Relaxed structures: Pm-3m MgPd(111) on P-31m InSiTe3(0001)

7 cells of MgPd(111) on 3 of InSiTe3(0001), with [12-3] along [1-100]; the film is strained by +4.3% and +4.3% in the plane and −2.1% along its normal. The learned potential PET-MAD placed the film on the substrate, for up to three pairs of terminations. DFT then relaxed up to 6 Å on each side of the interface, with the rest of the substrate held and the rest of the film rigid, and the same atoms of each slab alone.

The strained slab of Pm-3m MgPd(111) alone (49 Mg and 49 Pd atoms), relaxed in r2SCAN+rVV10:
98
Lattice="0 12.2628 0 -10.6199 -6.1314 0 0 0 25.6" pbc="T T F"
Pd -3.962 -0.583 7.211
Pd -8.518 0.292 7.211
Pd -0.934 2.923 7.211
Pd -5.483 3.793 7.211
Pd -10.033 4.672 7.211
Pd -2.448 7.301 7.211
Pd -7 8.175 7.211
Mg -9.023 -2.342 7.747
Mg -1.435 0.288 7.747
Mg -5.988 1.16 7.747
Mg -10.539 2.038 7.747
Mg -2.956 4.667 7.747
Mg -7.505 5.541 7.747
Mg -4.471 9.046 7.747
Pd -9.527 -4.971 8.626
Pd -6.493 -1.468 8.626
Pd -3.458 2.036 8.626
Pd -8.009 2.911 8.626
Pd -0.425 5.54 8.626
Pd -4.976 6.416 8.626
Pd -1.941 9.92 8.626
Mg -3.971 -0.589 9.644
Mg -8.521 0.287 9.644
Mg -0.935 2.914 9.644
Mg -5.487 3.792 9.644
Mg -10.038 4.667 9.644
Mg -2.453 7.294 9.644
Mg -7.004 8.17 9.644
Pd -9.03 -2.348 10.485
Pd -1.445 0.28 10.485
Pd -5.996 1.157 10.485
Pd -10.547 2.032 10.485
Pd -2.961 4.66 10.485
Pd -7.512 5.536 10.485
Pd -4.479 9.04 10.485
Mg -9.534 -4.977 11.324
Mg -6.5 -1.473 11.324
Mg -3.466 2.03 11.323
Mg -8.017 2.906 11.323
Mg -0.431 5.534 11.323
Mg -4.982 6.41 11.324
Mg -1.949 9.913 11.323
Pd -3.975 -0.596 12.241
Pd -8.527 0.28 12.241
Pd -0.941 2.908 12.241
Pd -5.492 3.783 12.241
Pd -10.044 4.659 12.241
Pd -2.458 7.287 12.241
Pd -7.01 8.163 12.241
Mg -9.032 -2.348 13.129
Mg -1.447 0.28 13.129
Mg -5.998 1.156 13.129
Mg -10.55 2.032 13.129
Mg -2.964 4.66 13.129
Mg -7.515 5.535 13.129
Mg -4.481 9.039 13.129
Pd -9.538 -4.977 14.014
Pd -6.504 -1.474 14.014
Pd -3.47 2.03 14.014
Pd -8.021 2.906 14.014
Pd -0.435 5.534 14.014
Pd -4.987 6.41 14.014
Pd -1.952 9.913 14.014
Mg -3.975 -0.598 14.859
Mg -8.526 0.278 14.859
Mg -0.94 2.906 14.859
Mg -5.492 3.782 14.859
Mg -10.043 4.658 14.859
Mg -2.458 7.286 14.859
Mg -7.009 8.162 14.859
Pd -9.031 -2.349 15.773
Pd -1.446 0.278 15.773
Pd -5.997 1.154 15.773
Pd -10.548 2.03 15.773
Pd -2.963 4.658 15.773
Pd -7.514 5.534 15.773
Pd -4.48 9.037 15.773
Mg -9.534 -4.975 16.724
Mg -6.499 -1.472 16.724
Mg -3.465 2.032 16.724
Mg -8.017 2.908 16.724
Mg -0.431 5.536 16.724
Mg -4.982 6.412 16.724
Mg -1.948 9.915 16.724
Pd -3.972 -0.596 17.428
Pd -8.524 0.28 17.428
Pd -0.938 2.908 17.428
Pd -5.489 3.784 17.428
Pd -10.041 4.66 17.428
Pd -2.455 7.287 17.428
Pd -7.006 8.163 17.428
Mg -9.028 -2.348 18.397
Mg -1.442 0.28 18.397
Mg -5.994 1.156 18.397
Mg -10.545 2.032 18.397
Mg -2.959 4.659 18.397
Mg -7.511 5.535 18.397
Mg -4.476 9.039 18.397

The interface (24 In, 49 Mg, 49 Pd, 24 Si and 72 Te atoms), relaxed in r2SCAN+rVV10:
218
Lattice="0 12.2628 0 -10.6199 -6.1314 0 0 0 51.84" pbc="T T F"
Te -9.421 -4.061 6.556
Te -5.884 -2.082 6.553
Te -9.483 -0.005 6.555
Te -2.403 -0.005 6.555
Te -5.881 2.07 6.556
Te -9.424 4.049 6.553
Te -2.344 4.049 6.553
Te -5.943 6.126 6.555
Te -2.341 8.202 6.556
Si -7.083 -0.005 7.294
Si -3.543 6.126 7.294
Si -0.003 12.258 7.294
In -7.079 -4.085 8.445
In -10.618 -2.044 8.445
In -3.539 2.046 8.445
In -7.078 4.087 8.445
In 0.001 8.177 8.445
In -3.538 10.218 8.445
Si -7.08 0 9.594
Si 0 0 9.594
Si -3.54 6.132 9.594
Te -8.279 -2.077 10.334
Te -4.682 0 10.334
Te -8.279 2.077 10.334
Te -1.199 2.077 10.334
Te -4.739 4.055 10.334
Te -8.222 6.131 10.334
Te -1.142 6.131 10.334
Te -4.739 8.208 10.334
Te -1.199 10.186 10.334
Te -9.421 -4.055 13.745
Te -5.881 -2.077 13.745
Te -9.478 0 13.745
Te -2.398 0 13.745
Te -5.881 2.077 13.745
Te -9.421 4.055 13.745
Te -2.341 4.055 13.745
Te -5.938 6.131 13.745
Te -2.341 8.208 13.745
Si -7.08 0 14.487
Si 0 0 14.487
Si -3.54 6.131 14.487
In -7.08 -4.088 15.642
In -3.54 -2.044 15.642
In -3.54 2.044 15.642
In -7.08 4.088 15.642
In 0 4.088 15.642
In 0 8.175 15.642
Si -7.08 0 16.798
Si 0 0 16.798
Si -3.54 6.131 16.798
Te -8.279 -2.077 17.54
Te -4.682 0 17.54
Te -8.279 2.077 17.54
Te -1.199 2.077 17.54
Te -4.739 4.055 17.54
Te -8.222 6.131 17.54
Te -1.142 6.131 17.54
Te -4.739 8.208 17.54
Te -1.199 10.186 17.54
Te -9.421 -4.055 20.951
Te -5.881 -2.077 20.951
Te -9.478 0 20.951
Te -2.398 0 20.951
Te -5.881 2.077 20.951
Te -9.421 4.055 20.951
Te -2.341 4.055 20.951
Te -5.938 6.131 20.951
Te -2.341 8.208 20.951
Si -7.08 0 21.693
Si 0 0 21.693
Si -3.54 6.131 21.693
In -7.08 -4.088 22.848
In -3.54 -2.044 22.848
In -3.54 2.044 22.848
In -7.08 4.088 22.848
In 0 4.088 22.848
In 0 8.175 22.848
Si -7.08 0 24.004
Si 0 0 24.004
Si -3.54 6.131 24.004
Te -8.279 -2.077 24.746
Te -4.682 0 24.746
Te -8.279 2.077 24.746
Te -1.199 2.077 24.746
Te -4.739 4.055 24.746
Te -8.222 6.131 24.746
Te -1.142 6.131 24.746
Te -4.739 8.208 24.746
Te -1.199 10.186 24.746
Te -9.344 -4.087 28.045
Te -5.941 -2.111 28.031
Te -9.44 -0.166 28.003
Te -2.243 0.042 27.995
Te -5.915 1.935 27.999
Te -9.274 4.185 28.003
Te -2.446 4.158 28.01
Te -5.919 6.217 28.033
Te -2.494 8.266 28.015
Si -7.09 -0.086 28.904
Si -10.533 6.168 28.908
Si -3.595 6.191 28.918
In -10.601 2.059 29.407
In -3.595 -1.828 29.836
In -0.143 3.937 29.836
In -6.846 4.051 29.83
In -3.54 2.038 29.894
In -7.068 -4.08 30.081
Si -7.203 -0.058 31.255
Si -10.514 6.058 31.257
Si -3.508 6.265 31.27
Te -8.403 2.087 31.593
Te -1.05 6.277 31.612
Te -1.112 10.056 31.615
Te -8.524 -2.038 32.266
Te -4.896 0.054 32.298
Te -1.153 1.872 32.284
Te -4.568 4.207 32.305
Te -8.146 5.902 32.268
Te -4.56 8.392 32.278
Mg -3.545 2.022 34.108
Mg -9.638 -4.773 34.165
Mg -6.407 -1.559 34.163
Mg -8.119 2.973 34.179
Mg -0.467 5.5 34.179
Mg -5.253 6.309 34.161
Mg -2.089 9.878 34.178
Pd -9.008 -2.242 35.035
Pd -7.748 5.587 35.035
Pd -4.53 8.902 35.039
Pd -1.54 0.358 35.087
Pd -5.999 1.124 35.074
Pd -3.126 4.603 35.063
Pd -0.016 8.158 35.187
Mg -4.014 -0.628 35.907
Mg -8.551 0.327 35.87
Mg -1.028 2.958 35.904
Mg -5.625 3.758 35.899
Mg -10.197 4.68 35.873
Mg -2.533 7.206 35.87
Mg -7.096 8.163 35.933
Pd -9.646 -4.947 36.748
Pd -6.551 -1.477 36.745
Pd -3.552 2.025 36.741
Pd -5.093 6.378 36.744
Pd -8.124 2.927 36.75
Pd -0.488 5.538 36.751
Pd -2.046 9.88 36.753
Mg -9.108 -2.349 37.662
Mg -1.539 0.278 37.673
Mg -6.07 1.16 37.666
Mg -3.045 4.645 37.663
Mg -7.608 5.532 37.661
Mg -0.008 8.156 37.71
Mg -4.559 9.018 37.664
Pd -4.062 -0.606 38.573
Pd -8.591 0.263 38.555
Pd -1.014 2.902 38.573
Pd -5.571 3.783 38.568
Pd -10.127 4.658 38.557
Pd -2.543 7.272 38.556
Pd -7.088 8.153 38.586
Mg -9.608 -4.986 39.432
Mg -6.574 -1.482 39.432
Mg -3.54 2.021 39.432
Mg -8.091 2.897 39.432
Mg -0.505 5.525 39.432
Mg -5.057 6.401 39.432
Mg -2.022 9.905 39.432
Pd -9.102 -2.358 40.32
Pd -1.517 0.269 40.32
Pd -6.068 1.145 40.32
Pd -3.034 4.649 40.32
Pd -7.585 5.525 40.32
Pd 0 8.153 40.32
Pd -4.551 9.029 40.32
Mg -4.044 -0.608 41.238
Mg -8.596 0.268 41.238
Mg -1.01 2.896 41.238
Mg -5.561 3.772 41.238
Mg -10.113 4.647 41.238
Mg -2.527 7.275 41.238
Mg -7.079 8.151 41.238
Pd -9.608 -4.988 42.065
Pd -6.574 -1.484 42.065
Pd -3.539 2.019 42.065
Pd -8.091 2.895 42.065
Pd -0.505 5.523 42.065
Pd -5.057 6.399 42.065
Pd -2.022 9.902 42.065
Mg -9.101 -2.36 42.907
Mg -1.515 0.268 42.907
Mg -6.067 1.143 42.907
Mg -10.618 2.019 42.907
Mg -3.033 4.647 42.907
Mg -7.584 5.523 42.907
Mg -4.55 9.027 42.907
Pd -4.044 -0.603 43.947
Pd -8.595 0.273 43.947
Pd -1.01 2.901 43.947
Pd -5.561 3.777 43.947
Pd -10.112 4.653 43.947
Pd -2.527 7.28 43.947
Pd -7.078 8.156 43.947
Mg -9.607 -4.983 44.773
Mg -6.572 -1.479 44.773
Mg -3.538 2.025 44.773
Mg -8.089 2.901 44.773
Mg -0.504 5.528 44.773
Mg -5.055 6.404 44.773
Mg -2.021 9.908 44.773
Pd -9.102 -2.354 45.352
Pd -1.516 0.274 45.352
Pd -6.067 1.15 45.352
Pd -10.619 2.026 45.352
Pd -3.033 4.654 45.352
Pd -7.585 5.529 45.352
Pd -4.55 9.033 45.352

The strained slab of Pm-3m MgPd(111) alone (49 Mg and 49 Pd atoms), relaxed in r2SCAN+rVV10:
98
Lattice="0 12.2628 0 -10.6199 -6.1314 0 0 0 25.6" pbc="T T F"
Mg -9.639 -4.977 7.25
Mg -6.604 -1.471 7.25
Mg -3.568 2.031 7.249
Mg -8.125 2.908 7.25
Mg -0.536 5.539 7.25
Mg -5.086 6.414 7.249
Mg -2.052 9.916 7.25
Pd -9.13 -2.345 8.16
Pd -1.544 0.283 8.16
Pd -6.096 1.158 8.16
Pd -3.062 4.663 8.16
Pd -7.613 5.537 8.16
Pd -0.028 8.165 8.161
Pd -4.579 9.042 8.16
Mg -7.107 -4.099 8.875
Mg -4.072 -0.594 8.875
Mg -8.623 0.281 8.875
Mg -1.037 2.91 8.874
Mg -5.59 3.784 8.873
Mg -10.141 4.661 8.876
Mg -2.556 7.289 8.876
Pd -9.637 -4.975 9.833
Pd -6.601 -1.473 9.833
Pd -3.568 2.032 9.833
Pd -8.118 2.907 9.833
Pd -0.534 5.535 9.833
Pd -5.087 6.409 9.833
Pd -2.051 9.915 9.833
Mg -9.128 -2.346 10.733
Mg -1.543 0.282 10.733
Mg -6.093 1.157 10.733
Mg -3.06 4.661 10.733
Mg -7.612 5.536 10.733
Mg -0.025 8.164 10.733
Mg -4.577 9.039 10.733
Pd -7.104 -4.101 11.578
Pd -4.069 -0.598 11.578
Pd -8.62 0.279 11.578
Pd -1.035 2.907 11.577
Pd -5.586 3.783 11.577
Pd -10.138 4.659 11.578
Pd -2.551 7.286 11.578
Mg -9.631 -4.977 12.473
Mg -6.597 -1.474 12.473
Mg -3.562 2.03 12.473
Mg -8.114 2.906 12.473
Mg -0.528 5.534 12.473
Mg -5.079 6.41 12.473
Mg -2.045 9.913 12.473
Pd -9.125 -2.349 13.362
Pd -1.54 0.278 13.362
Pd -6.091 1.154 13.362
Pd -3.057 4.658 13.362
Pd -7.608 5.534 13.362
Pd -0.022 8.162 13.362
Pd -4.574 9.037 13.362
Mg -4.067 -0.599 14.279
Mg -8.618 0.277 14.279
Mg -1.033 2.904 14.279
Mg -5.584 3.78 14.279
Mg -10.136 4.656 14.279
Mg -2.55 7.284 14.279
Mg -7.101 8.16 14.279
Pd -9.631 -4.979 15.107
Pd -6.596 -1.476 15.107
Pd -3.562 2.028 15.107
Pd -8.114 2.904 15.107
Pd -0.528 5.532 15.107
Pd -5.079 6.408 15.107
Pd -2.045 9.911 15.107
Mg -9.124 -2.351 15.949
Mg -1.538 0.276 15.949
Mg -6.09 1.152 15.949
Mg -3.055 4.656 15.949
Mg -7.607 5.532 15.949
Mg -0.021 8.16 15.949
Mg -4.572 9.035 15.949
Pd -7.101 -4.098 16.989
Pd -4.067 -0.594 16.989
Pd -8.618 0.282 16.989
Pd -1.032 2.91 16.989
Pd -5.584 3.786 16.989
Pd -10.135 4.662 16.989
Pd -2.55 7.289 16.989
Mg -9.629 -4.974 17.815
Mg -6.595 -1.47 17.815
Mg -3.561 2.034 17.815
Mg -8.112 2.909 17.815
Mg -0.527 5.537 17.815
Mg -5.078 6.413 17.815
Mg -2.044 9.917 17.815
Pd -9.124 -2.345 18.393
Pd -1.539 0.283 18.393
Pd -6.09 1.159 18.393
Pd -3.056 4.662 18.393
Pd -7.607 5.538 18.393
Pd -0.022 8.166 18.393
Pd -4.573 9.042 18.393
